Relaxed structures: WS2 on GeH

In the stack, the two sheets are strained by up to about 3% to share a cell.

The stack (Ge24H24S38W19), relaxed in r2SCAN+rVV10:
105
Lattice="13.843 0 0 -6.9215 11.9884 0 0 0 23.5955" pbc="T T F"
H -0.001 0 7
H 6.921 0 7
H 3.461 1.999 7
H 10.381 1.998 7
H 0 3.996 7
H 6.922 3.997 7
H -3.461 5.994 7
H 3.461 5.995 7
H 0 7.992 7
H 6.922 7.992 7
H -3.46 9.99 7
H 3.46 9.99 7
Ge 0 0 8.538
Ge 6.922 0 8.538
Ge 3.461 1.998 8.538
Ge 10.382 1.998 8.538
Ge 0 3.996 8.538
Ge 6.922 3.996 8.538
Ge -3.461 5.994 8.538
Ge 3.461 5.994 8.538
Ge 0 7.992 8.538
Ge 6.922 7.992 8.538
Ge -3.461 9.99 8.538
Ge 3.461 9.99 8.538
Ge 2.308 0 9.274
Ge 9.228 0 9.279
Ge 5.769 1.999 9.278
Ge 12.688 1.998 9.276
Ge 2.307 3.998 9.277
Ge 9.228 3.996 9.28
Ge -1.154 5.994 9.279
Ge 5.768 5.994 9.279
Ge -4.614 7.991 9.277
Ge 2.307 7.992 9.279
Ge -1.152 9.99 9.277
Ge 5.767 9.989 9.276
H 2.309 0 10.808
H 9.227 0 10.816
H 5.77 2.001 10.815
H 12.685 1.999 10.812
H 2.306 4 10.813
H 9.228 3.996 10.818
H -1.154 5.995 10.816
H 5.768 5.994 10.817
H -4.612 7.989 10.814
H 2.307 7.992 10.817
H -1.15 9.99 10.815
H 5.766 9.987 10.812
S 10.513 0.592 13.469
S 5.042 1.218 13.473
S -0.413 1.852 13.477
S 7.96 2.483 13.464
S 2.497 3.11 13.476
S 10.876 3.745 13.466
S 5.41 4.375 13.466
S -0.053 5.006 13.468
S 8.325 5.639 13.464
S 2.861 6.267 13.466
S -2.605 6.902 13.466
S 5.775 7.534 13.468
S 0.309 8.162 13.465
S 8.685 8.796 13.474
S 3.226 9.426 13.467
S -2.244 10.055 13.474
S 6.141 10.69 13.476
S 0.673 11.316 13.467
S -4.791 11.947 13.483
W 0.31 0.17 15.04
W 8.689 0.801 15.029
W 3.225 1.431 15.038
W 11.604 2.064 15.033
W 6.138 2.693 15.03
W 0.675 3.326 15.035
W 9.053 3.956 15.029
W 3.589 4.587 15.031
W -1.876 5.218 15.029
W 6.503 5.849 15.029
W 1.039 6.48 15.03
W 9.417 7.111 15.031
W 3.953 7.741 15.03
W -1.512 8.372 15.032
W 6.867 9.004 15.035
W 1.403 9.635 15.03
W -4.062 10.265 15.037
W 4.317 10.897 15.033
W -1.148 11.526 15.033
S 10.51 0.591 16.594
S 5.047 1.221 16.596
S -0.419 1.854 16.597
S 7.96 2.484 16.592
S 2.496 3.116 16.596
S 10.874 3.747 16.593
S 5.411 4.377 16.593
S -0.055 5.009 16.594
S 8.324 5.638 16.593
S 2.86 6.27 16.593
S -2.605 6.899 16.594
S 5.774 7.53 16.594
S 0.31 8.162 16.593
S 8.689 8.792 16.597
S 3.224 9.423 16.593
S -2.24 10.055 16.596
S 6.137 10.686 16.598
S 0.675 11.317 16.593
S -4.789 11.947 16.6
